Relaxed crystal structures

PaSb (Pm-3m), relaxed in r2SCAN+rVV10:
{"group": "Pm-3m", "cell": {"a": 3.758}, "sites": [["Pa", "1a", 0, 0, 0], ["Sb", "1b", 0.5, 0.5, 0.5]]}
